Relaxed point defects in Hg3BeSe4 (I-42m)

Each is one defect in a periodic cell, named by the atoms that it adds and removes. Nearby atoms may have rearranged, and its site needn't be the most stable one. Unless it was free, the lattice is the bulk crystal's, which may come from another functional.

One Se vacancy (Be6Hg18Se23, charge +2), relaxed in r2SCAN:
47
Lattice="2.962 -8.8859 -5.8699 2.962 8.8859 -5.8699 8.8859 -2.962 5.8699" pbc="T T T"
Hg 5.955 -3.022 -8.798
Se 7.214 -4.679 -7.193
Se 4.651 -1.291 -7.208
Se 10.478 -1.298 -7.132
Se 4.665 4.553 -7.149
Be 5.911 -5.929 -5.857
Hg 8.841 -3.073 -5.908
Be 5.574 -0.348 -5.497
Se 7.264 -7.177 -4.582
Se 4.683 -4.552 -4.594
Se 10.567 -4.601 -4.56
Se 7.246 -1.322 -4.571
Se 13.076 -1.347 -4.615
Se 4.602 1.318 -4.573
Se 4.585 7.167 -4.626
Se 10.527 1.29 -4.549
Se 7.202 4.587 -4.539
Hg 6.287 -9.184 -3.289
Hg 2.677 -5.566 -3.328
Hg 8.956 -5.951 -2.944
Hg 5.916 -2.944 -2.861
Hg 11.786 -2.946 -2.884
Hg 2.911 0.004 -2.934
Hg 8.825 0.026 -2.915
Hg 5.954 2.863 -2.881
Hg 11.865 2.945 -2.867
Hg 8.875 5.933 -2.89
Se 7.703 -4.191 -1.359
Se 10.184 -7.608 -1.303
Se 4.252 -1.645 -1.299
Se 10.158 -1.637 -1.295
Se 1.665 1.689 -1.305
Se 7.634 1.679 -1.252
Se 10.193 4.263 -1.293
Hg 11.812 -5.89 -0.071
Be 8.866 -8.859 -0.016
Be 3.002 -2.975 -0.016
Be 8.92 -2.93 0.047
Hg 5.963 -0.006 -0.044
Hg 11.76 0.012 -0.039
Be 8.925 2.996 0.058
Hg 6.282 -5.556 0.355
Se 10.175 -4.283 1.325
Se 7.564 -1.683 1.32
Se 10.185 1.67 1.334
Hg 8.866 -0.02 2.913
Hg 8.896 -2.928 5.749

One Se vacancy (Be6Hg18Se23, charge -2), loosely relaxed in r2SCAN:
47
Lattice="2.962 -8.8859 -5.8699 2.962 8.8859 -5.8699 8.8859 -2.962 5.8699" pbc="T T T"
Hg 5.918 -0.044 -11.603
Hg 6.041 -2.913 -8.895
Hg 6.26 2.264 -8.509
Hg 8.374 0.563 -8.418
Se 10.369 -1.097 -7.332
Se 4.883 4.481 -7.251
Se 7.258 -4.624 -7.227
Se 4.599 -1.318 -7.193
Hg 8.596 2.542 -6.279
Hg 8.941 -2.924 -6.044
Be 11.782 -0.021 -5.895
Be 5.972 -5.843 -5.837
Be 5.953 5.906 -5.827
Be 5.579 -0.326 -5.527
Se 13.13 -1.276 -4.662
Se 10.57 -4.582 -4.614
Se 7.238 -1.294 -4.563
Se 10.629 1.306 -4.564
Se 7.314 4.633 -4.634
Se 7.185 -7.202 -4.528
Se 4.596 -4.666 -4.524
Se 4.613 1.319 -4.546
Se 4.75 7.305 -4.539
Hg 8.833 -5.808 -2.966
Hg 11.857 -2.852 -2.997
Hg 8.946 0.116 -2.981
Hg 6.079 3.013 -3
Hg 5.987 -3.094 -2.911
Hg 2.879 0.016 -2.88
Hg 11.933 2.805 -2.861
Hg 8.791 5.968 -2.92
Se 10.133 -7.579 -1.351
Se 10.215 4.27 -1.371
Se 4.273 -1.675 -1.327
Se 10.211 -1.613 -1.302
Se 1.671 1.722 -1.267
Se 7.589 1.655 -1.263
Se 7.67 -4.204 -1.237
Hg 11.886 0.101 -0.187
Hg 11.825 -6.019 0.03
Be 8.936 -2.908 0.027
Hg 5.841 0.003 0.035
Be 8.933 3.013 -0.027
Se 10.189 -4.274 1.327
Se 7.598 -1.632 1.318
Se 10.216 1.707 1.283
Hg 8.908 0.023 2.942

One Se vacancy (Be6Hg18Se23, charge -1, atomic moments summing to 0.7 μB), relaxed in r2SCAN:
47
Lattice="2.962 -8.8859 -5.8699 2.962 8.8859 -5.8699 8.8859 -2.962 5.8699" pbc="T T T"
Hg 5.921 -0.015 -11.609
Hg 6.034 -2.91 -8.906
Hg 6.418 2.477 -8.477
Hg 8.464 0.58 -8.417
Se 10.415 -1.135 -7.308
Se 4.819 4.497 -7.265
Se 7.246 -4.623 -7.232
Se 4.597 -1.336 -7.186
Hg 8.646 2.648 -6.271
Hg 8.937 -2.945 -6.046
Be 11.816 -0.035 -5.87
Be 5.974 -5.862 -5.849
Be 5.93 5.908 -5.845
Be 5.561 -0.347 -5.515
Se 7.272 4.58 -4.65
Se 10.583 -4.571 -4.608
Se 7.243 -1.3 -4.577
Se 4.599 1.315 -4.56
Se 10.543 1.295 -4.613
Se 7.199 -7.212 -4.55
Se 4.616 -4.649 -4.549
Se 13.21 -1.217 -4.531
Se 4.762 7.332 -4.503
Hg 8.864 -5.836 -2.995
Hg 11.871 -2.865 -2.983
Hg 6.034 2.974 -2.963
Hg 8.804 5.934 -2.957
Hg 5.97 -3.044 -2.92
Hg 2.88 0.018 -2.893
Hg 8.911 0.078 -2.946
Hg 11.877 2.832 -2.913
Se 10.13 -7.599 -1.35
Se 7.638 -4.24 -1.27
Se 4.257 -1.68 -1.329
Se 10.188 -1.645 -1.306
Se 1.667 1.708 -1.271
Se 7.595 1.66 -1.258
Se 10.222 4.284 -1.346
Hg 11.853 0.081 -0.167
Hg 11.794 -6.019 0.009
Be 8.907 -2.939 0.029
Hg 5.856 -0.015 0.02
Be 8.934 3.01 -0.011
Se 10.179 -4.281 1.321
Se 7.589 -1.647 1.314
Se 10.215 1.693 1.289
Hg 8.908 0.011 2.937

One Be vacancy (Be5Hg18Se24, charge -2), relaxed in r2SCAN:
47
Lattice="2.962 -8.8859 -5.8699 2.962 8.8859 -5.8699 8.8859 -2.962 5.8699" pbc="T T T"
Hg 5.804 -2.903 -8.774
Hg 8.822 0.096 -8.753
Se 7.21 -4.587 -7.157
Se 10.553 -1.286 -7.171
Se 4.657 4.621 -7.166
Se 4.67 -1.255 -7.11
Se 7.182 1.274 -7.117
Be 5.927 -5.882 -5.848
Hg 14.771 -2.975 -5.814
Be 11.841 -0.007 -5.823
Hg 8.844 -2.899 -5.749
Hg 3.034 2.943 -5.735
Se 7.229 -7.239 -4.601
Se 4.622 -4.576 -4.591
Se 10.55 -4.634 -4.593
Se 7.194 -1.258 -4.602
Se 4.667 1.263 -4.613
Se 10.531 1.299 -4.571
Se 7.211 4.606 -4.569
Se 13.134 -1.29 -4.512
Se 4.63 7.222 -4.536
Hg 8.865 -5.933 -2.974
Hg 6.036 -2.922 -2.979
Hg 8.887 -0.15 -2.972
Hg 3.002 0.116 -2.99
Hg 5.777 2.928 -2.957
Hg 3.104 -5.956 -2.923
Hg 11.885 -3.072 -2.874
Hg 11.872 2.895 -2.934
Hg 8.826 5.917 -2.947
Se 7.616 1.678 -1.37
Se 10.162 -7.603 -1.305
Se 7.635 -4.256 -1.283
Se 4.251 -1.671 -1.337
Se 10.225 -1.671 -1.258
Se 1.65 1.66 -1.26
Se 10.186 4.252 -1.32
Hg 5.889 -5.937 -0.192
Hg 11.846 -5.867 -0.194
Hg 5.945 0.003 -0.134
Be 2.976 -2.943 0.026
Be 8.881 2.956 -0.017
Be 8.933 -2.953 0.055
Se 10.194 -4.273 1.338
Se 7.573 -1.667 1.301
Se 10.16 1.652 1.292
Hg 8.886 -0.037 2.948

One interstitial Se atom (Be6Hg18Se25, charge -2), relaxed in r2SCAN:
49
Lattice="2.962 -8.8859 -5.8699 2.962 8.8859 -5.8699 8.8859 -2.962 5.8699" pbc="T T T"
Hg 6.037 -3.006 -8.864
Hg 5.957 3.028 -8.69
Hg 8.82 0.028 -8.567
Se 4.722 -1.258 -7.19
Se 10.691 -1.22 -7.179
Se 4.606 4.675 -7.116
Se 7.257 -4.538 -7.025
Se 7.194 1.367 -6.998
Be 5.816 -5.803 -5.79
Hg 9.03 -2.808 -5.833
Be 5.908 0.019 -5.78
Be 5.916 5.964 -5.811
Hg 8.89 2.989 -5.554
Se 6.805 -7.238 -4.547
Se 4.553 -4.515 -4.539
Se 10.593 -4.481 -4.517
Se 7.239 -1.277 -4.493
Se 13.28 -1.193 -4.544
Se 10.592 1.204 -4.497
Se 4.608 1.335 -4.52
Se 7.105 4.67 -4.508
Se 4.709 7.307 -4.509
Hg 8.742 -6.069 -3.132
Hg 11.979 -2.873 -2.977
Hg 2.81 0.083 -3.03
Hg 6.118 -3.122 -2.922
Hg 11.711 2.99 -2.876
Hg 8.918 5.728 -2.837
Hg 5.796 2.832 -2.666
Hg 8.725 -0.083 -2.615
Se 8.28 2.396 -2.114
Se 4.105 -1.808 -1.528
Se 1.701 1.868 -1.427
Se 10.236 -7.581 -1.338
Se 7.646 -4.447 -1.292
Se 10.219 -1.732 -1.243
Se 10.412 4.426 -1.098
Hg 5.592 -0.184 -0.359
Hg 11.89 -5.9 -0.159
Hg 0.238 0.182 -0.078
Be 8.952 -3.156 0.022
Hg 11.803 0.063 0.032
Be 9.015 -8.766 0.056
Be 8.597 2.72 0.064
Se 7.176 1.256 0.863
Se 7.545 -2.081 1.224
Se 10.238 -4.405 1.294
Se 10.23 1.676 1.381
Hg 8.654 -0.256 2.758

One interstitial Se atom (Be6Hg18Se25, charge -1, atomic moments summing to 0.7 μB), relaxed in r2SCAN:
49
Lattice="2.962 -8.8859 -5.8699 2.962 8.8859 -5.8699 8.8859 -2.962 5.8699" pbc="T T T"
Hg 5.993 -2.821 -8.861
Hg 8.855 -0.009 -8.66
Hg 5.871 2.945 -8.702
Se 10.691 -1.254 -7.218
Se 4.649 -1.237 -7.191
Se 7.207 -4.506 -7.107
Se 7.225 1.34 -7.073
Se 4.559 4.646 -7.145
Hg 9.065 -2.914 -5.967
Hg 3.043 -2.916 -5.828
Be 5.932 0.023 -5.84
Be 5.891 5.906 -5.835
Be 5.916 -5.745 -5.728
Hg 8.855 2.952 -5.577
Se 10.5 -4.694 -4.558
Se 7.247 -1.334 -4.602
Se 13.236 -1.252 -4.602
Se 4.658 1.39 -4.589
Se 4.697 7.304 -4.58
Se 4.556 -4.563 -4.485
Se 10.563 1.223 -4.515
Se 7.158 4.686 -4.506
Se 6.96 -7.081 -4.419
Hg 2.831 0.141 -3.197
Hg 11.935 -2.988 -3.11
Hg 8.756 -5.903 -2.904
Hg 6.084 -3.037 -2.93
Hg 11.676 3.001 -2.888
Hg 8.642 -0.076 -2.764
Hg 5.802 2.861 -2.691
Se 8.201 2.307 -1.934
Se 3.974 -1.836 -1.604
Se 10.212 -1.726 -1.402
Se 10.21 -7.498 -1.25
Se 7.554 -4.264 -1.174
Se 1.921 1.731 -1.245
Se 10.299 4.447 -1.226
Hg 5.347 -0.217 -0.346
Hg 0.149 0.12 -0.249
Hg 11.749 -0.002 -0.1
Be 8.962 -8.801 0.043
Be 8.993 -3.008 -0.032
Be 8.341 2.328 0.241
Se 7.108 0.739 1.066
Se 10.186 -4.363 1.261
Se 10.254 1.685 1.326
Se 8.094 -1.869 1.58
Hg 6.053 -2.977 2.805
Hg 9.147 0.195 3.242

One interstitial Hg atom (Be6Hg19Se24, charge +2), loosely relaxed in r2SCAN:
49
Lattice="2.962 -8.8859 -5.8699 2.962 8.8859 -5.8699 8.8859 -2.962 5.8699" pbc="T T T"
Hg 5.924 -2.959 -8.795
Hg 8.714 -0.066 -8.61
Se 4.691 -1.239 -7.181
Se 10.618 -1.202 -7.17
Se 7.242 -4.549 -7.086
Se 7.172 1.391 -7.117
Se 4.587 4.588 -7.117
Hg 3.058 -2.89 -5.921
Hg 8.935 -2.851 -5.91
Hg 3.066 -8.77 -5.841
Be 5.922 -5.806 -5.772
Be 5.939 0.058 -5.828
Be 5.892 5.86 -5.825
Se 10.61 -4.553 -4.632
Se 13.2 -1.263 -4.552
Se 7.263 -1.228 -4.558
Se 4.587 1.281 -4.556
Se 10.664 1.376 -4.625
Se 7.2 4.553 -4.56
Se 4.615 -4.53 -4.526
Se 4.656 7.224 -4.543
Se 7.108 -6.986 -4.27
Hg 9.106 -0.042 -3.102
Hg 6.266 -3.093 -3.041
Hg 11.93 -2.966 -2.964
Hg 2.943 -0.096 -3.034
Hg 9.227 -5.897 -2.894
Hg 2.942 -5.843 -2.94
Hg 5.678 3.004 -2.949
Hg 11.849 2.955 -2.855
Hg 8.64 5.798 -2.817
Se 7.838 1.941 -1.55
Se 4.222 -1.926 -1.437
Se 10.332 -7.611 -1.295
Se 7.707 -4.324 -1.287
Se 10.202 -1.701 -1.332
Se 1.855 1.656 -1.262
Se 10.308 4.404 -1.281
Be 9.002 -8.833 0.024
Hg 5.962 -5.909 -0.042
Be 8.988 -3.02 0.028
Hg 7.467 0.046 -0.044
Hg 11.797 -0.024 -0.031
Be 9.038 3.092 -0.005
Hg 4.505 -0.013 0.11
Se 10.205 -4.365 1.284
Se 10.2 1.686 1.317
Se 7.721 -1.878 1.482
Hg 9.05 -0.047 3.041

One interstitial Be atom (Be7Hg18Se24, charge +2), relaxed in r2SCAN:
49
Lattice="2.962 -8.8859 -5.8699 2.962 8.8859 -5.8699 8.8859 -2.962 5.8699" pbc="T T T"
Hg 8.761 -0.041 -8.839
Hg 6.075 -2.951 -8.673
Se 4.607 -1.325 -7.151
Se 10.54 -1.204 -7.191
Se 7.212 1.315 -7.163
Se 4.688 4.677 -7.219
Se 7.304 -4.682 -7.126
Hg 3.253 2.916 -5.957
Hg 8.955 -2.907 -5.886
Be 5.954 -0.004 -5.874
Be 5.924 -5.913 -5.823
Be 5.937 5.924 -5.819
Se 4.627 -4.573 -4.607
Se 10.548 -4.635 -4.581
Se 7.183 -1.37 -4.603
Se 13.162 -1.23 -4.56
Se 10.583 1.349 -4.579
Se 7.284 4.603 -4.593
Se 4.552 7.19 -4.601
Se 7.159 -7.172 -4.467
Se 4.637 1.189 -4.525
Hg 8.861 0.003 -3.177
Hg 12.081 -3.097 -3.104
Hg 5.799 3.03 -3.084
Hg 3.04 -5.894 -2.963
Hg 8.894 -5.871 -2.938
Hg 5.94 -3.026 -2.906
Hg 2.886 -0.074 -2.927
Hg 11.831 2.992 -2.914
Hg 8.686 5.828 -2.774
Se 10.152 -7.543 -1.292
Se 7.635 -4.209 -1.29
Se 4.231 -1.714 -1.323
Se 1.72 1.637 -1.267
Se 10.185 4.253 -1.281
Se 10.146 -1.512 -1.247
Se 7.643 1.52 -1.222
Hg 5.993 -5.94 -0.12
Hg 11.799 -11.788 -0.045
Be 8.896 -8.842 0.02
Hg 11.778 -5.914 0.029
Be 8.891 -2.877 0.043
Be 8.89 -0.019 -0.008
Hg 5.618 0.068 -0.029
Be 8.91 2.929 0.039
Se 7.6 -1.494 1.24
Se 10.167 1.506 1.24
Se 10.139 -4.237 1.3
Hg 8.875 -0.027 3.145

Se in place of one Hg atom (Be6Hg17Se25, charge +1, atomic moments summing to 0.7 μB), relaxed in r2SCAN:
48
Lattice="2.962 -8.8859 -5.8699 2.962 8.8859 -5.8699 8.8859 -2.962 5.8699" pbc="T T T"
Hg 5.905 -2.966 -8.868
Hg 8.853 -0.07 -8.854
Se 7.17 -4.651 -7.192
Se 4.658 -1.292 -7.199
Se 10.577 -1.3 -7.239
Se 7.232 1.259 -7.18
Se 4.642 4.596 -7.175
Hg 8.851 -2.912 -5.976
Be 5.976 5.86 -5.873
Be 5.946 -5.866 -5.757
Be 5.914 0.024 -5.846
Hg 8.875 2.917 -5.827
Se 3.131 -8.458 -5.694
Se 10.521 -4.61 -4.644
Se 7.198 -1.313 -4.588
Se 13.142 -1.187 -4.618
Se 10.588 1.264 -4.559
Se 4.668 7.138 -4.62
Se 7.214 -7.219 -4.535
Se 4.623 -4.564 -4.547
Se 4.582 1.283 -4.544
Se 7.219 4.58 -4.534
Hg 8.858 -5.837 -2.976
Hg 11.829 -3.085 -2.962
Hg 2.995 -0.195 -2.999
Hg 8.87 -0.045 -2.983
Hg 3.061 -5.889 -2.89
Hg 5.97 -2.958 -2.889
Hg 5.901 2.91 -2.902
Hg 11.814 2.953 -2.876
Hg 8.936 5.807 -2.899
Se 10.208 -1.689 -1.352
Se 10.176 -7.526 -1.343
Se 7.589 -4.271 -1.268
Se 4.285 -1.666 -1.266
Se 7.627 1.646 -1.321
Se 1.634 1.722 -1.24
Se 10.204 4.228 -1.221
Be 8.858 -8.828 -0.103
Hg 11.839 -0.028 -0.053
Hg 11.854 -5.888 -0.047
Be 8.906 -2.946 -0.004
Hg 5.933 0.049 -0.002
Be 8.89 2.927 0.034
Se 10.139 -4.296 1.298
Se 7.554 -1.71 1.281
Se 10.177 1.604 1.313
Hg 8.719 0.014 2.859

Se in place of one Be atom (Be5Hg18Se25, charge +2), relaxed in r2SCAN:
48
Lattice="2.962 -8.8859 -5.8699 2.962 8.8859 -5.8699 8.8859 -2.962 5.8699" pbc="T T T"
Hg 6.02 -3.063 -8.955
Se 7.388 1.497 -7.372
Se 4.517 -1.441 -7.338
Se 7.181 -4.605 -7.159
Se 10.561 -1.314 -7.172
Se 4.643 4.646 -7.17
Hg 8.975 -3.056 -5.993
Be 11.838 0.004 -5.855
Be 5.933 -5.927 -5.84
Se 5.957 0.033 -5.825
Be 5.939 5.928 -5.834
Se 7.238 -7.226 -4.598
Se 10.541 -4.668 -4.57
Se 4.64 -4.596 -4.594
Se 13.129 -1.317 -4.603
Se 10.553 1.297 -4.561
Se 7.227 4.62 -4.556
Se 4.62 7.241 -4.61
Se 7.344 -1.52 -4.358
Se 4.465 1.481 -4.38
Hg 2.84 -5.812 -3.072
Hg 6.039 -8.985 -3.024
Hg 8.873 -5.967 -2.964
Hg 11.742 -2.903 -3.032
Hg 8.967 0.047 -2.879
Hg 11.824 2.97 -2.913
Hg 2.839 -0.082 -2.835
Hg 6.016 3.057 -2.805
Hg 5.797 -3.141 -2.748
Se 10.142 -7.624 -1.325
Se 7.686 -4.256 -1.304
Se 4.259 -1.656 -1.258
Se 10.222 -1.674 -1.275
Se 1.654 1.696 -1.281
Se 7.621 1.659 -1.282
Se 10.174 4.263 -1.301
Hg 11.745 0.143 -0.137
Hg 11.738 -6.004 0.036
Be 8.912 -2.94 0.04
Hg 5.952 0.007 -0.019
Be 8.91 2.975 0.026
Hg 6.037 -5.817 0.094
Se 10.186 -4.274 1.313
Se 7.589 -1.663 1.288
Se 10.127 1.65 1.333
Hg 5.952 -2.959 2.908
Hg 8.847 -0.046 2.952
Hg 8.866 -2.954 5.783

Se in place of one Be atom (Be5Hg18Se25, charge +1, atomic moments summing to 0.7 μB), relaxed in r2SCAN:
48
Lattice="2.962 -8.8859 -5.8699 2.962 8.8859 -5.8699 8.8859 -2.962 5.8699" pbc="T T T"
Hg 5.863 -2.937 -8.856
Se 7.46 1.58 -7.452
Se 7.139 -4.596 -7.163
Se 4.568 -1.383 -7.186
Se 10.534 -1.336 -7.163
Se 4.636 4.649 -7.172
Hg 8.968 -3.122 -5.976
Be 5.928 -5.936 -5.836
Be 11.799 -0.016 -5.835
Be 5.946 5.92 -5.834
Se 6.338 0.397 -5.569
Se 7.238 -7.254 -4.616
Se 10.549 -4.695 -4.565
Se 4.597 -4.623 -4.62
Se 13.063 -1.36 -4.577
Se 10.529 1.294 -4.552
Se 7.233 4.607 -4.56
Se 4.587 7.194 -4.6
Se 7.41 -1.598 -4.361
Se 4.395 1.538 -4.366
Hg 6.035 -9.042 -3.056
Hg 2.767 -5.794 -3.119
Hg 8.843 -5.976 -2.969
Hg 11.834 -3.063 -2.924
Hg 2.837 -0.106 -2.881
Hg 8.972 -0.049 -2.885
Hg 11.819 2.976 -2.923
Hg 5.758 -3.144 -2.815
Hg 5.94 3.069 -2.816
Se 10.102 -7.664 -1.329
Se 7.702 -4.206 -1.339
Se 4.259 -1.657 -1.265
Se 10.26 -1.687 -1.26
Se 1.653 1.666 -1.281
Se 7.631 1.667 -1.347
Se 10.166 4.256 -1.296
Hg 11.753 -5.984 -0.159
Hg 5.985 0.024 -0.071
Hg 11.731 0.156 -0.106
Hg 6.086 -5.78 0.034
Be 8.936 -2.927 0.045
Be 8.887 2.95 0.012
Se 10.177 -4.307 1.29
Se 7.585 -1.664 1.281
Se 10.111 1.656 1.334
Hg 5.943 -2.96 2.909
Hg 8.858 -0.06 2.954
Hg 8.854 -2.948 5.815

Hg in place of one Se atom (Be6Hg19Se23, charge +2), loosely relaxed in r2SCAN:
48
Lattice="2.962 -8.8859 -5.8699 2.962 8.8859 -5.8699 8.8859 -2.962 5.8699" pbc="T T T"
Hg 5.967 -3.012 -8.81
Hg 7.283 1.37 -7.265
Se 7.22 -4.682 -7.205
Se 4.638 -1.31 -7.195
Se 4.647 4.566 -7.161
Se 10.475 -1.315 -7.143
Be 5.919 -5.925 -5.873
Hg 8.842 -3.092 -5.879
Be 5.618 -0.3 -5.559
Se 7.273 -7.164 -4.6
Se 4.692 -4.559 -4.597
Se 10.581 -4.604 -4.556
Se 7.243 -1.312 -4.577
Se 13.09 -1.345 -4.589
Se 4.593 1.308 -4.572
Se 4.604 7.193 -4.609
Se 10.531 1.266 -4.545
Se 7.199 4.59 -4.549
Hg 6.215 -9.057 -3.217
Hg 2.788 -5.663 -3.242
Hg 8.98 -5.96 -2.956
Hg 5.905 -2.932 -2.859
Hg 11.783 -2.947 -2.873
Hg 2.876 -0.006 -2.923
Hg 8.825 0.005 -2.894
Hg 5.95 2.862 -2.9
Hg 11.861 2.955 -2.895
Hg 8.875 5.922 -2.894
Se 7.675 -4.218 -1.376
Se 10.177 -7.622 -1.306
Se 4.244 -1.633 -1.295
Se 10.161 -1.638 -1.283
Se 1.656 1.699 -1.314
Se 7.619 1.679 -1.251
Se 10.198 4.263 -1.302
Be 8.864 -8.879 -0.017
Hg 11.791 -5.922 -0.028
Be 2.996 -2.977 -0.019
Be 8.893 -2.945 0.025
Hg 5.969 -0.021 -0.014
Hg 11.758 0.029 -0.006
Be 8.922 2.994 0.043
Hg 6.231 -5.632 0.317
Se 10.163 -4.28 1.306
Se 7.562 -1.694 1.321
Se 10.177 1.683 1.336
Hg 8.86 -0.008 2.892
Hg 8.895 -2.929 5.772

Hg in place of one Se atom (Be6Hg19Se23, charge -2), loosely relaxed in r2SCAN:
48
Lattice="2.962 -8.8859 -5.8699 2.962 8.8859 -5.8699 8.8859 -2.962 5.8699" pbc="T T T"
Hg 5.949 -2.923 -8.801
Se 7.286 -4.613 -7.255
Se 10.315 -1.032 -7.336
Se 4.897 4.422 -7.238
Se 4.565 -1.287 -7.147
Hg 7.017 1.346 -6.399
Hg 8.881 -2.837 -6.041
Hg 3.074 3.002 -5.96
Be 6.013 -5.817 -5.879
Be 11.765 -0.065 -5.903
Be 5.972 5.816 -5.786
Be 5.596 -0.17 -5.503
Se 7.325 -7.182 -4.693
Se 10.597 -4.538 -4.683
Se 13.076 -1.381 -4.674
Se 4.676 -4.507 -4.632
Se 7.349 4.562 -4.625
Se 4.67 7.169 -4.581
Se 7.118 -1.409 -4.46
Se 10.634 1.238 -4.538
Se 4.382 1.216 -4.306
Hg 5.28 -8.189 -3.151
Hg 3.267 -6.309 -3.146
Hg 8.995 -5.921 -3.087
Hg 6.018 2.946 -3.072
Hg 8.878 0.003 -3.046
Hg 11.785 -2.9 -2.909
Hg 8.63 6.019 -2.862
Hg 5.902 -3.091 -2.762
Hg 11.949 2.737 -2.835
Hg 2.768 -0.031 -2.637
Se 7.949 -4.086 -1.407
Se 10.167 4.209 -1.449
Se 10.126 -7.62 -1.344
Se 7.625 1.653 -1.332
Se 4.272 -1.71 -1.201
Se 10.226 -1.567 -1.233
Se 1.572 1.746 -1.128
Hg 6.267 -6.043 -0.67
Hg 11.747 -5.912 -0.089
Hg 6.033 -0.049 -0.016
Be 8.935 2.987 -0.045
Be 9.012 -2.897 0.133
Hg 11.755 5.727 0.078
Se 10.218 1.697 1.281
Se 10.191 -4.302 1.422
Se 7.606 -1.7 1.394
Hg 8.951 0.015 2.932

Hg in place of one Se atom (Be6Hg19Se23, charge -1, atomic moments summing to 0.6 μB), loosely relaxed in r2SCAN:
48
Lattice="2.962 -8.8859 -5.8699 2.962 8.8859 -5.8699 8.8859 -2.962 5.8699" pbc="T T T"
Hg 5.964 -2.936 -8.832
Se 7.285 -4.609 -7.263
Se 10.307 -1.011 -7.346
Se 4.898 4.384 -7.269
Se 4.625 -1.265 -7.173
Hg 7.138 1.363 -6.36
Hg 8.934 -2.875 -6.066
Hg 3.03 3.017 -5.967
Be 6.011 -5.825 -5.909
Be 11.777 -0.036 -5.94
Be 5.946 5.835 -5.861
Be 5.65 -0.233 -5.495
Se 7.278 -7.189 -4.678
Se 10.591 -4.552 -4.666
Se 4.663 -4.532 -4.669
Se 13.095 -1.326 -4.665
Se 4.635 7.175 -4.645
Se 7.164 -1.447 -4.474
Se 10.651 1.195 -4.475
Se 7.277 4.655 -4.54
Se 4.443 1.221 -4.395
Hg 5.278 -8.306 -3.15
Hg 3.356 -6.353 -3.131
Hg 8.964 -5.943 -3.089
Hg 8.84 -0.038 -2.977
Hg 6.003 2.915 -3.032
Hg 11.821 -2.897 -2.941
Hg 5.861 -3.101 -2.807
Hg 11.979 2.784 -2.807
Hg 8.725 6.08 -2.833
Hg 2.767 -0.023 -2.748
Se 10.142 -7.602 -1.356
Se 7.813 -4.182 -1.378
Se 10.169 4.231 -1.445
Se 4.245 -1.703 -1.265
Se 10.214 -1.628 -1.253
Se 7.614 1.649 -1.316
Se 1.598 1.739 -1.204
Hg 11.787 -5.905 -0.097
Hg 6.245 -5.836 -0.036
Hg 5.958 -0.04 -0.018
Be 8.931 2.995 -0.049
Hg 11.758 5.815 0.041
Be 8.959 -2.933 0.08
Se 7.589 -1.688 1.343
Se 10.21 1.69 1.265
Se 10.169 -4.317 1.367
Hg 8.928 0.01 2.903

Be in place of one Se atom (Be7Hg18Se23, charge +2), loosely relaxed in r2SCAN:
48
Lattice="2.962 -8.8859 -5.8699 2.962 8.8859 -5.8699 8.8859 -2.962 5.8699" pbc="T T T"
Hg 5.983 -2.911 -8.857
Se 4.758 4.541 -7.267
Se 7.173 -4.652 -7.238
Se 4.587 -1.336 -7.202
Se 10.514 -1.355 -7.146
Be 5.937 -5.928 -5.881
Hg 8.878 -3.153 -5.926
Be 11.884 -0.041 -5.858
Be 5.942 3.174 -5.932
Be 5.888 5.912 -5.865
Be 5.659 -0.322 -5.621
Se 4.856 1.537 -4.915
Se 10.404 1.199 -4.667
Se 7.319 -7.151 -4.603
Se 4.572 -4.806 -4.563
Se 10.633 -4.574 -4.556
Se 7.246 -1.363 -4.641
Se 7.149 4.516 -4.589
Se 4.582 7.3 -4.64
Se 13.276 -0.986 -4.374
Hg 6.259 -9.08 -3.21
Hg 5.932 -3.121 -3.098
Hg 11.997 -2.805 -3.059
Hg 8.989 -5.852 -2.923
Hg 8.818 -0.137 -2.909
Hg 2.656 -0.297 -2.678
Hg 5.873 2.76 -2.745
Hg 4.084 -6.394 -2.301
Se 10.152 -7.664 -1.376
Se 1.667 1.697 -1.364
Se 7.624 -4.236 -1.346
Se 4.332 -1.768 -1.341
Se 10.217 -1.715 -1.329
Se 7.671 1.614 -1.27
Se 10.353 4.221 -1.218
Hg 11.587 0.279 -0.33
Hg 5.936 -6.027 -0.199
Hg 11.895 -6.137 -0.112
Hg 5.883 -0.004 -0.1
Be 8.912 -2.975 0.006
Be 8.91 2.987 0.031
Hg 11.746 -11.547 0.145
Se 10.259 -4.329 1.202
Se 7.54 -1.716 1.241
Se 10.157 1.703 1.353
Hg 8.593 -5.814 2.612
Hg 8.845 -0.061 2.835
Hg 6.194 -2.902 3.14

Be in place of one Se atom (Be7Hg18Se23, charge +4), relaxed in r2SCAN:
48
Lattice="2.962 -8.8859 -5.8699 2.962 8.8859 -5.8699 8.8859 -2.962 5.8699" pbc="T T T"
Hg 6.114 -2.972 -8.859
Se 7.215 -4.667 -7.19
Se 4.728 -1.332 -7.241
Se 10.527 -1.355 -7.143
Se 4.644 4.483 -7.108
Hg 3.107 -3.09 -6.05
Be 5.955 -5.972 -5.873
Hg 8.912 -3.136 -5.914
Be 5.667 -0.302 -5.599
Be 5.643 3.262 -5.616
Se 4.747 1.482 -4.768
Se 7.288 -1.328 -4.665
Se 4.696 7.162 -4.689
Se 7.296 -7.191 -4.585
Se 4.723 -4.638 -4.58
Se 10.631 -4.62 -4.593
Se 13.123 -1.371 -4.631
Se 10.512 1.194 -4.602
Se 7.184 4.427 -4.631
Hg 6.382 -9.231 -3.302
Hg 2.698 -5.593 -3.322
Hg 9.013 -5.947 -2.989
Hg 5.983 -2.946 -2.986
Hg 8.814 -0.062 -2.965
Hg 11.926 -3.022 -2.925
Hg 2.646 -0.214 -2.722
Hg 5.92 2.727 -2.623
Se 7.714 -4.219 -1.427
Se 10.159 -1.775 -1.411
Se 4.338 -1.679 -1.367
Se 1.672 1.749 -1.374
Se 10.19 -7.614 -1.325
Se 7.734 1.574 -1.239
Se 10.36 4.178 -1.219
Be 3.082 -2.998 -0.104
Be 8.912 -8.898 -0.047
Be 8.948 -3.008 -0.004
Hg 11.344 -0.061 0.049
Hg 5.923 0.017 -0.046
Hg 0.135 0.093 -0.019
Be 8.954 2.952 0.046
Hg 6.323 -5.661 0.197
Se 10.306 -4.34 1.197
Se 7.555 -1.758 1.236
Se 10.178 1.717 1.439
Hg 8.707 -5.802 2.695
Hg 8.748 -0.054 2.846
Hg 6.288 -2.843 3.229
